Relaxed structures from a DFT study of N on O's site next to interstitial H in HfO2 (P21/c); at a 3-fold site of O

They can include metastable forms, forms that only their symmetry keeps from distorting, and reference structures, such as a clean host or a free molecule. Many lattices were held, and may come from another functional. Learned potentials proposed many of the starting structures, and made any amorphous part.

A supercell with the defect (1 H, 32 Hf, 1 N and 63 O atoms, charge +2), relaxed in r2SCAN:
97
Lattice="1.7293 0 -10.4475 9.3624 0 5.2101 -5.1136 -10.3633 0.0068" pbc="T T T"
O -1.342 -8.623 -9.645
Hf 0.423 -2.373 -9.341
Hf -2.485 -10.125 -8.916
O 4.41 -0.793 -8.658
O -0.748 -6.044 -8.642
H 3.169 -2.509 -8.59
O 1.058 -9.001 -7.925
O 1.087 -3.868 -7.9
O 1.551 -6.501 -7.706
O 1.555 -1.325 -7.736
O 3.608 -3.979 -7.334
O -1.751 -9.478 -7.03
Hf 5.185 -5.417 -6.768
Hf -0.057 -5.396 -6.725
Hf 5.078 -0.197 -6.744
Hf 2.189 -7.978 -6.287
Hf 7.351 -2.815 -6.294
Hf 2.116 -2.74 -6.251
O -1.209 -6.916 -6.021
O 3.865 -6.772 -6.029
O 3.864 -1.659 -5.996
O 0.627 -9.108 -5.32
O 5.721 -9.109 -5.344
O 0.603 -3.916 -5.32
O 5.765 -3.939 -5.346
O 6.236 -6.45 -5.138
O 1.099 -6.432 -5.109
O 1.106 -1.259 -5.124
O 6.225 -1.273 -5.118
O 2.997 -3.588 -4.552
O -2.176 -8.664 -4.407
O 2.941 -8.634 -4.426
O 8.091 -3.478 -4.417
Hf 4.661 -2.386 -4.158
Hf -0.456 -7.579 -4.132
Hf 4.652 -7.535 -4.139
Hf 1.752 -10.155 -3.703
Hf -3.354 -10.139 -3.696
Hf 1.749 -4.988 -3.697
Hf 6.875 -4.977 -3.704
O -1.617 -6.054 -3.421
O 3.461 -6.061 -3.388
O 8.606 -0.869 -3.447
O 3.402 -0.988 -3.347
O 0.158 -9.068 -2.711
O 5.297 -9.018 -2.734
O 5.294 -3.853 -2.732
O 0.176 -3.84 -2.749
O 0.685 -6.537 -2.508
O 5.792 -6.51 -2.518
O 0.645 -1.327 -2.535
O 5.774 -1.341 -2.516
O -2.634 -9.552 -1.779
O 2.495 -9.503 -1.819
O 2.476 -4.288 -1.769
O 7.599 -4.323 -1.808
Hf 9.325 -0.195 -1.555
Hf -0.881 -5.422 -1.54
Hf 4.21 -5.392 -1.524
Hf 4.194 -0.269 -1.505
Hf 1.267 -2.735 -1.212
Hf 1.31 -8.017 -1.104
Hf 6.427 -7.983 -1.099
Hf 6.425 -2.809 -1.116
O -2.07 -6.928 -0.832
O 3.029 -6.903 -0.813
O 8.162 -1.731 -0.845
O 3 -1.825 -0.664
O -0.266 -9.128 -0.106
O 4.859 -9.105 -0.12
O -0.063 -3.938 -0.093
O 4.839 -3.911 -0.091
O 0.208 -6.491 0.085
O 5.357 -6.432 0.097
O 0.306 -1.287 0.125
O 5.387 -1.239 0.096
O 2.056 -8.619 0.799
O 7.157 -3.446 0.79
Hf -1.362 -7.594 1.079
Hf 3.782 -7.553 1.056
Hf 8.853 -2.365 1.053
Hf 3.938 -2.338 1.173
Hf 0.892 -10.108 1.525
Hf 0.782 -5.131 1.508
Hf 6.036 -4.976 1.506
O 2.609 -6.008 1.784
N 1.998 -3.357 1.766
O 7.716 -0.842 1.788
O 4.443 -9.023 2.484
O 4.531 -3.847 2.521
O 4.927 -6.515 2.708
O 4.969 -1.32 2.737
O 1.65 -9.457 3.419
O 6.799 -4.319 3.422
Hf 8.454 -0.186 3.683
Hf 5.575 -8.007 4.116
O 7.353 -1.74 4.414

A supercell with the defect (1 H, 32 Hf, 1 N and 63 O atoms, charge +2), relaxed in HSE06:
97
Lattice="1.7293 0 -10.4475 9.3624 0 5.2101 -5.1136 -10.3633 0.0068" pbc="T T T"
O -1.33 -8.644 -9.665
Hf 0.419 -2.371 -9.341
Hf -2.482 -10.126 -8.917
O -0.761 -6.064 -8.623
H 3.174 -2.527 -8.614
O 4.399 -0.808 -8.641
O 1.068 -9.004 -7.933
O 1.097 -3.87 -7.906
O 1.542 -6.497 -7.699
O 1.545 -1.324 -7.73
O 3.615 -3.967 -7.348
O -1.741 -9.461 -7.048
Hf 5.181 -5.42 -6.765
Hf -0.06 -5.396 -6.725
Hf 5.072 -0.197 -6.744
Hf 2.195 -7.978 -6.288
Hf 7.355 -2.817 -6.294
Hf 2.119 -2.736 -6.248
O -1.221 -6.896 -6.001
O 3.859 -6.763 -6.012
O 3.855 -1.645 -5.979
O 5.732 -9.11 -5.352
O 5.777 -3.939 -5.351
O 0.638 -9.105 -5.328
O 0.613 -3.913 -5.327
O 6.225 -6.453 -5.131
O 1.089 -6.433 -5.102
O 1.099 -1.263 -5.12
O 6.214 -1.275 -5.11
O 3.002 -3.593 -4.562
O -2.165 -8.679 -4.426
O 2.952 -8.649 -4.444
O 8.106 -3.497 -4.438
Hf 4.656 -2.385 -4.156
Hf -0.46 -7.577 -4.134
Hf 4.647 -7.535 -4.139
Hf 1.755 -10.153 -3.704
Hf -3.347 -10.137 -3.697
Hf 1.755 -4.986 -3.697
Hf 6.88 -4.976 -3.703
O -1.629 -6.072 -3.401
O 3.451 -6.074 -3.373
O 8.595 -0.886 -3.43
O 3.396 -0.998 -3.333
O 0.188 -3.839 -2.756
O 0.171 -9.067 -2.719
O 5.307 -9.02 -2.742
O 5.305 -3.853 -2.738
O 0.674 -6.532 -2.501
O 5.781 -6.508 -2.512
O 0.635 -1.324 -2.529
O 5.763 -1.339 -2.508
O -2.622 -9.536 -1.797
O 2.507 -9.484 -1.839
O 2.486 -4.273 -1.785
O 7.612 -4.304 -1.828
Hf 9.32 -0.194 -1.556
Hf -0.887 -5.423 -1.541
Hf 4.206 -5.392 -1.524
Hf 4.191 -0.27 -1.505
Hf 1.269 -2.733 -1.217
Hf 1.314 -8.016 -1.105
Hf 6.432 -7.983 -1.099
Hf 6.429 -2.809 -1.116
O -2.083 -6.911 -0.813
O 3.016 -6.884 -0.793
O 8.15 -1.712 -0.827
O 2.993 -1.818 -0.653
O -0.254 -9.126 -0.114
O 4.87 -9.104 -0.128
O -0.046 -3.941 -0.099
O 4.85 -3.908 -0.097
O 0.196 -6.492 0.095
O 5.345 -6.433 0.105
O 0.296 -1.292 0.13
O 5.375 -1.24 0.104
O 2.068 -8.638 0.779
O 7.171 -3.465 0.77
Hf -1.368 -7.596 1.078
Hf 3.777 -7.552 1.056
Hf 8.849 -2.365 1.052
Hf 3.934 -2.337 1.176
Hf 0.897 -10.108 1.524
Hf 0.781 -5.135 1.511
Hf 6.04 -4.975 1.507
O 2.596 -6.027 1.807
N 2.004 -3.375 1.77
O 7.704 -0.86 1.805
O 4.454 -9.025 2.476
O 4.541 -3.85 2.515
O 4.916 -6.513 2.717
O 4.956 -1.321 2.742
O 1.66 -9.442 3.399
O 6.813 -4.3 3.402
Hf 8.448 -0.186 3.681
Hf 5.578 -8.009 4.115
O 7.34 -1.721 4.432

A supercell with the defect (1 H, 32 Hf, 1 N and 63 O atoms, charge +2), relaxed in PBEsol:
97
Lattice="1.7293 0 -10.4475 9.3624 0 5.2101 -5.1136 -10.3633 0.0068" pbc="T T T"
O -1.338 -8.624 -9.647
Hf 0.427 -2.371 -9.341
Hf -2.487 -10.121 -8.917
O 4.406 -0.797 -8.658
O -0.751 -6.043 -8.64
H 3.17 -2.486 -8.583
O 1.058 -9.002 -7.923
O 1.089 -3.867 -7.899
O 1.549 -6.503 -7.709
O 1.558 -1.327 -7.739
O 3.613 -3.975 -7.336
O -1.749 -9.479 -7.032
Hf 5.186 -5.422 -6.767
Hf -0.055 -5.402 -6.725
Hf 5.079 -0.203 -6.744
Hf 2.187 -7.985 -6.288
Hf 7.349 -2.82 -6.293
Hf 2.114 -2.745 -6.25
O -1.211 -6.916 -6.019
O 3.864 -6.777 -6.029
O 3.862 -1.66 -5.995
O 0.628 -9.11 -5.319
O 5.722 -9.111 -5.341
O 0.604 -3.918 -5.318
O 5.766 -3.941 -5.342
O 6.236 -6.451 -5.138
O 1.099 -6.432 -5.111
O 1.106 -1.258 -5.128
O 6.224 -1.273 -5.119
O 3 -3.587 -4.553
O -2.174 -8.663 -4.41
O 2.943 -8.635 -4.427
O 8.094 -3.479 -4.418
Hf 4.663 -2.381 -4.157
Hf -0.453 -7.575 -4.132
Hf 4.654 -7.531 -4.139
Hf 1.751 -10.151 -3.703
Hf -3.355 -10.133 -3.697
Hf 1.747 -4.982 -3.697
Hf 6.872 -4.972 -3.703
O -1.619 -6.054 -3.42
O 3.459 -6.061 -3.389
O 8.605 -0.87 -3.446
O 3.401 -0.986 -3.348
O 0.16 -9.068 -2.71
O 5.298 -9.017 -2.733
O 5.295 -3.852 -2.729
O 0.175 -3.839 -2.749
O 0.684 -6.537 -2.511
O 5.79 -6.511 -2.519
O 0.644 -1.328 -2.539
O 5.773 -1.342 -2.518
O -2.632 -9.55 -1.782
O 2.498 -9.504 -1.82
O 2.478 -4.287 -1.773
O 7.601 -4.323 -1.809
Hf 9.328 -0.2 -1.555
Hf -0.88 -5.426 -1.541
Hf 4.211 -5.397 -1.524
Hf 4.195 -0.275 -1.504
Hf 1.264 -2.738 -1.213
Hf 1.307 -8.022 -1.105
Hf 6.425 -7.988 -1.1
Hf 6.422 -2.814 -1.116
O -2.072 -6.927 -0.83
O 3.026 -6.902 -0.812
O 8.16 -1.732 -0.845
O 3 -1.826 -0.664
O -0.265 -9.128 -0.106
O 4.859 -9.106 -0.118
O -0.062 -3.939 -0.094
O 4.84 -3.911 -0.089
O 0.208 -6.489 0.082
O 5.355 -6.431 0.096
O 0.305 -1.287 0.121
O 5.388 -1.237 0.094
O 2.057 -8.619 0.798
O 7.159 -3.445 0.789
Hf -1.358 -7.589 1.079
Hf 3.783 -7.548 1.057
Hf 8.855 -2.36 1.053
Hf 3.938 -2.337 1.175
Hf 0.89 -10.105 1.524
Hf 0.78 -5.126 1.508
Hf 6.033 -4.972 1.506
O 2.608 -6.005 1.786
N 2 -3.355 1.778
O 7.714 -0.842 1.789
O 4.443 -9.023 2.485
O 4.527 -3.847 2.524
O 4.926 -6.517 2.707
O 4.969 -1.321 2.737
O 1.652 -9.46 3.418
O 6.799 -4.32 3.419
Hf 8.456 -0.192 3.683
Hf 5.573 -8.012 4.116
O 7.352 -1.743 4.415

A supercell with the defect (1 H, 32 Hf, 1 N and 63 O atoms, charge +2), relaxed in RPBE:
97
Lattice="1.7293 0 -10.4475 9.3624 0 5.2101 -5.1136 -10.3633 0.0068" pbc="T T T"
O -1.366 -8.582 -9.608
Hf 0.428 -2.377 -9.34
Hf -2.487 -10.123 -8.915
O -0.722 -6.003 -8.679
O 4.428 -0.769 -8.689
H 3.162 -2.481 -8.572
O 1.043 -8.995 -7.914
O 1.077 -3.865 -7.891
O 1.568 -6.503 -7.716
O 1.568 -1.328 -7.742
O 3.607 -3.975 -7.333
O -1.772 -9.511 -7.001
Hf 5.191 -5.415 -6.775
Hf -0.054 -5.399 -6.727
Hf 5.081 -0.2 -6.745
Hf 2.184 -7.979 -6.285
Hf 7.349 -2.814 -6.293
Hf 2.111 -2.745 -6.246
O -1.184 -6.955 -6.058
O 3.872 -6.783 -6.057
O 3.872 -1.674 -6.012
O 0.613 -9.115 -5.311
O 5.705 -9.111 -5.334
O 0.589 -3.922 -5.309
O 5.749 -3.942 -5.34
O 1.112 -6.428 -5.118
O 6.25 -6.446 -5.148
O 1.116 -1.253 -5.128
O 6.24 -1.271 -5.128
O 2.99 -3.579 -4.535
O -2.196 -8.633 -4.373
O 2.921 -8.604 -4.394
O 8.064 -3.44 -4.38
Hf 4.665 -2.386 -4.16
Hf -0.452 -7.581 -4.133
Hf 4.655 -7.534 -4.14
Hf 1.75 -10.157 -3.702
Hf -3.359 -10.137 -3.692
Hf 1.743 -4.989 -3.692
Hf 6.87 -4.977 -3.704
O -1.59 -6.017 -3.458
O 8.629 -0.836 -3.483
O 3.476 -6.038 -3.41
O 3.41 -0.973 -3.366
O 0.14 -9.07 -2.703
O 5.281 -9.014 -2.724
O 5.278 -3.851 -2.724
O 0.16 -3.838 -2.74
O 0.699 -6.546 -2.518
O 5.807 -6.515 -2.528
O 0.657 -1.334 -2.543
O 5.788 -1.347 -2.527
O 2.471 -9.542 -1.784
O 7.574 -4.362 -1.771
O -2.659 -9.584 -1.743
O 2.456 -4.318 -1.734
Hf 9.329 -0.197 -1.555
Hf -0.877 -5.421 -1.541
Hf 4.212 -5.394 -1.523
Hf 4.195 -0.27 -1.504
Hf 1.265 -2.738 -1.204
Hf 1.306 -8.02 -1.104
Hf 6.423 -7.985 -1.1
Hf 6.422 -2.81 -1.117
O -2.046 -6.964 -0.868
O 8.186 -1.771 -0.881
O 3.05 -6.94 -0.846
O 3.015 -1.844 -0.684
O -0.281 -9.132 -0.096
O 4.844 -9.11 -0.11
O -0.084 -3.936 -0.084
O 4.826 -3.917 -0.085
O 0.223 -6.484 0.071
O 5.373 -6.429 0.088
O 0.322 -1.282 0.12
O 5.404 -1.235 0.086
O 2.03 -8.581 0.836
O 7.13 -3.407 0.827
Hf -1.355 -7.59 1.079
Hf 3.785 -7.554 1.055
Hf 8.854 -2.364 1.055
Hf 3.941 -2.341 1.167
Hf 0.887 -10.108 1.528
Hf 0.789 -5.123 1.5
Hf 6.034 -4.978 1.505
O 2.635 -5.97 1.744
N 1.993 -3.333 1.77
O 7.739 -0.804 1.754
O 4.427 -9.019 2.494
O 4.522 -3.843 2.527
O 4.941 -6.52 2.698
O 4.986 -1.321 2.731
O 1.631 -9.49 3.454
O 6.773 -4.359 3.459
Hf 8.46 -0.188 3.685
Hf 5.573 -8.007 4.118
O 7.381 -1.781 4.378
